Relaxed surfaces of Li3Ga2N3 (P3m1)

Miller indices refer to the conventional cell with roughly a = 3.3 Å, c = 8.1 Å. A slab's termination, or an adsorbate's site, needn't be the most stable one. Unless it was free, the lattice is the bulk crystal's, which may come from another functional.

A (0001) slab (8 Ga, 12 Li and 12 N atoms), relaxed in r2SCAN with the first 16 atoms held:
32
Lattice="3.2965 0 0 0 5.7096 0 0 0 30.9684" pbc="T T F"
N 0 0 11.553
N 1.648 2.855 11.553
Li 0 1.903 11.991
Li 1.648 4.758 11.991
Ga 0 0 13.52
Ga 1.648 2.855 13.52
N 0 1.903 14.16
N 1.648 4.758 14.16
Li 1.648 0.952 15.484
Li 0 3.806 15.484
N 1.648 0.952 17.46
N 0 3.806 17.46
Ga 0 0 17.899
Ga 1.648 2.855 17.899
Li 1.648 0.952 19.485
Li 0 3.806 19.485
Li 1.648 4.856 7.844
N 0 3.866 8.908
N 1.648 0.897 9
Ga 1.648 2.798 9.381
Ga 0 0.051 9.57
Li 0 3.787 11.009
Li 1.648 0.97 11.081
N 1.648 2.855 19.937
N 0 0 20.011
Li 0 1.893 20.417
Li 1.648 4.771 20.5
Ga 1.648 2.803 21.919
Ga 0 0.06 22.095
N 0 1.962 22.508
N 1.648 4.695 22.606
Li 0 3.727 23.615

A (11-20) slab (14 Ga, 21 Li and 21 N atoms), relaxed in r2SCAN:
56
Lattice="5.7096 0 0 0 8.4542 0 0 0 23.9494" pbc="T T F"
Li 2.963 4.186 6.642
Li 1.899 0.546 6.702
Li 3.877 7.886 6.667
N 3.832 5.91 6.965
N 0.032 8.43 6.98
N 1.829 2.634 7.154
Ga 0.138 1.869 7.31
Ga 5.555 6.451 7.299
N 2.888 8.431 8.513
Ga 2.857 1.956 8.636
Li 0.929 3.928 8.637
Ga 2.939 6.369 8.604
Li 1.059 7.972 8.631
Li 4.726 0.345 8.66
N 1.029 5.909 8.667
N 4.759 2.513 8.751
Li 3.824 3.9 10.244
Li 1.965 0.414 10.302
N 3.856 5.89 10.305
Ga 0.053 6.33 10.344
Li 3.839 7.888 10.312
N 0.052 8.392 10.306
Ga 0.047 1.913 10.361
N 1.941 2.539 10.352
Li 4.8 0.368 11.975
Ga 2.902 1.935 11.975
N 4.802 2.542 11.975
Li 1.014 3.877 11.975
N 1.013 5.861 11.975
Ga 2.921 6.298 11.975
Li 1.023 7.897 11.975
N 2.906 8.404 11.975
Li 1.965 0.414 13.647
Ga 0.047 1.913 13.589
N 1.941 2.539 13.597
N 3.856 5.89 13.644
Ga 0.053 6.33 13.606
Li 3.839 7.888 13.637
N 0.052 8.392 13.644
Li 3.824 3.9 13.705
N 4.759 2.513 15.198
Li 4.726 0.345 15.289
Ga 2.857 1.956 15.313
Li 0.929 3.928 15.312
N 1.029 5.909 15.282
Ga 2.939 6.369 15.346
Li 1.059 7.972 15.318
N 2.888 8.431 15.436
Ga 0.138 1.869 16.64
Ga 5.555 6.451 16.651
N 1.829 2.634 16.795
N 3.832 5.91 16.984
N 0.032 8.43 16.969
Li 1.899 0.546 17.247
Li 2.963 4.186 17.308
Li 3.877 7.886 17.283

A (0001) slab (4 Ga, 6 Li and 6 N atoms), relaxed in r2SCAN with the first 6 atoms held:
16
Lattice="3.2965 0 0 -1.6482 2.8548 0 0 0 28.9926" pbc="T T F"
Ga 0 0 11.544
N 0 1.903 12.184
Li 1.648 0.952 13.508
N 1.648 0.952 15.484
Ga 0 0 15.923
Li 1.648 0.952 17.509
N 1.648 0.952 6.792
Ga 0 0 6.859
Li 1.648 0.952 8.832
N 0 0 9.594
Li 0 1.903 9.978
N 0 0 18.084
Li 0 1.903 18.482
Ga 0 0 20.024
N 0 1.903 20.73
Li 1.648 0.952 21.911

A (01-11) slab (8 Ga, 12 Li and 12 N atoms), relaxed in r2SCAN with the first 16 atoms held:
32
Lattice="3.2965 0 0 -1.6482 8.9232 0 0 0 23.6704" pbc="T T F"
Li 0 0.103 9.735
Ga 1.648 2.766 9.84
N 1.648 7.107 10.383
N 1.648 0.902 10.469
N 0 3.677 10.537
Li 1.648 5.235 11.015
Ga 0 7.828 11.144
Li 0 1.621 11.231
Li 1.648 1.016 12.44
Ga 0 3.679 12.545
N 0 8.021 13.087
N 0 1.815 13.174
N 1.648 4.59 13.242
Li 0 6.149 13.72
Ga 1.648 8.741 13.849
Li 1.648 2.534 13.936
Li 0 7.975 6.691
Ga 0 1.847 7.407
N 0 0.022 7.54
N 0 6.284 7.723
Li 0 4.408 7.81
N 1.648 2.817 7.855
Li 1.648 0.386 8.437
Ga 1.648 6.767 8.419
Li 0 2.191 15.187
Ga 1.648 4.688 15.221
N 0 5.522 15.837
N 0 0.005 15.88
N 1.648 2.752 16.059
Ga 1.648 0.873 16.278
Li 1.648 6.911 16.284
Li 0 3.698 16.901

A (01-12) slab (10 Ga, 15 Li and 15 N atoms), relaxed in r2SCAN with the first 15 atoms held:
40
Lattice="3.2965 0 0 0 10.2016 0 0 0 25.8043" pbc="T T F"
Li 0 2.483 11.04
N 0 9.146 11.134
Ga 1.648 10.042 11.677
Ga 0 4.816 11.762
N 1.648 5.879 12.192
Li 0 7.509 12.24
Li 1.648 2.22 12.366
N 0 3.185 12.863
Li 1.648 4.081 13.406
N 1.648 0.542 13.5
Ga 0 1.438 14.043
Ga 1.648 6.414 14.127
N 0 7.477 14.558
Li 1.648 9.106 14.605
Li 0 3.818 14.732
Ga 0 1.885 7.232
Li 1.648 9.097 7.352
N 1.648 2.972 7.473
Li 0 4.524 7.749
N 0 0.131 7.789
Li 1.648 0.701 8.584
N 1.648 7.586 8.779
Ga 1.648 3.235 9.446
Ga 0 8.239 9.391
N 0 4.302 9.843
Li 0 0.588 9.928
Li 1.648 5.962 9.889
N 1.648 1.566 10.435
N 1.648 4.809 15.259
Li 0 5.729 15.756
N 0 2.149 15.876
Ga 1.648 3.037 16.417
Ga 0 8.118 16.474
N 1.648 9.09 16.772
Li 0 0.367 16.879
Li 1.648 5.705 17.082
N 0 6.507 17.752
N 1.648 3.85 18.197
Li 1.648 7.616 18.337
Ga 0 4.712 18.426
